Relaxed structures: MgTiO3

In MgTiO3, every Mg atom was replaced by Ca, Sr or Cd. Each began in the structure of MgTiO3, and the atoms and the lattice relaxed within its symmetry.

MgTiO3 (R3c), relaxed in optB88-vdW (VASP):
{"group": "R3c", "cell": {"a": 5.093, "c": 13.817}, "sites": [["Mg", "6a", 0, 0, 0.0008], ["O", "18b", 0.0413, 0.347, 0.2743], ["Ti", "6a", 0, 0, 0.2148]]}

CaTiO3 (R3c), relaxed in optB88-vdW (VASP):
{"group": "R3c", "cell": {"a": 5.442, "c": 13.432}, "sites": [["Ca", "6a", 0, 0, 0.0259], ["O", "18b", 0.004, 0.4279, 0.0499], ["Ti", "6a", 0, 0, 0.286]]}

CaTiO3 (R3c), relaxed in r2SCAN+D3(BJ) (our DFT code):
{"group": "R3c", "cell": {"a": 5.407, "c": 13.267}, "sites": [["Ca", "6a", 0, 0, 0.4709], ["O", "18b", 0.0978, 0.3365, 0.2847], ["Ti", "6a", 0, 0, 0.2133]]}

SrTiO3 (R3c), relaxed in r2SCAN (our DFT code):
{"group": "R3c", "cell": {"a": 5.529, "c": 13.544}, "sites": [["O", "18b", 0.148, 0.3336, 0.3781], ["Sr", "6a", 0, 0, 0.0394], ["Ti", "6a", 0, 0, 0.288]]}

SrTiO3 (R3c), relaxed in optB88-vdW (VASP):
{"group": "R3c", "cell": {"a": 5.559, "c": 13.592}, "sites": [["O", "18b", 0.0001, 0.4741, 0.0445], ["Sr", "6a", 0, 0, 0.0397], ["Ti", "6a", 0, 0, 0.2884]]}

SrTiO3 (R3c), relaxed in r2SCAN+D3(BJ) (our DFT code):
{"group": "R3c", "cell": {"a": 5.511, "c": 13.486}, "sites": [["O", "18b", 0.1461, 0.3334, 0.3775], ["Sr", "6a", 0, 0, 0.0402], ["Ti", "6a", 0, 0, 0.289]]}

CdTiO3 (R3c), relaxed in r2SCAN (our DFT code):
{"group": "R3c", "cell": {"a": 5.355, "c": 13.662}, "sites": [["Cd", "6a", 0, 0, 0.4778], ["O", "18b", 0.0777, 0.3359, 0.2817], ["Ti", "6a", 0, 0, 0.2154]]}

CdTiO3 (R3c), relaxed in optB88-vdW (VASP):
{"group": "R3c", "cell": {"a": 5.398, "c": 13.734}, "sites": [["Cd", "6a", 0, 0, 0.4761], ["O", "18b", 0.0782, 0.3357, 0.2823], ["Ti", "6a", 0, 0, 0.2153]]}

CdTiO3 (R3c), relaxed in r2SCAN+D3(BJ) (our DFT code):
{"group": "R3c", "cell": {"a": 5.341, "c": 13.559}, "sites": [["Cd", "6a", 0, 0, 0.4763], ["O", "18b", 0.0782, 0.3363, 0.2824], ["Ti", "6a", 0, 0, 0.2149]]}

CdTiO3 (R3c), held on the lattice of MgTiO3, relaxed in r2SCAN (our DFT code):
{"group": "R3c", "cell": {"a": 5.069, "c": 13.74}, "sites": [["Cd", "6a", 0, 0, 0.4759], ["O", "18b", 0.0836, 0.3402, 0.2836], ["Ti", "6a", 0, 0, 0.2117]]}

CdTiO3 (R3c), held on the lattice of MgTiO3, relaxed in PBEsol (our DFT code):
{"group": "R3c", "cell": {"a": 5.07, "c": 13.694}, "sites": [["Cd", "6a", 0, 0, 0.0245], ["O", "18b", 0.0071, 0.4157, 0.0496], ["Ti", "6a", 0, 0, 0.2882]]}

CdTiO3 (R3c), held on the lattice of MgTiO3, relaxed in optB88-vdW (VASP):
{"group": "R3c", "cell": {"a": 5.093, "c": 13.817}, "sites": [["Cd", "6a", 0, 0, 0.0261], ["O", "18b", 0.0066, 0.4181, 0.049], ["Ti", "6a", 0, 0, 0.2886]]}

CdTiO3 (R3c), held on the lattice of MgTiO3, relaxed in r2SCAN+D3(BJ) (our DFT code):
{"group": "R3c", "cell": {"a": 5.052, "c": 13.676}, "sites": [["Cd", "6a", 0, 0, 0.475], ["O", "18b", 0.0839, 0.3403, 0.2839], ["Ti", "6a", 0, 0, 0.2115]]}
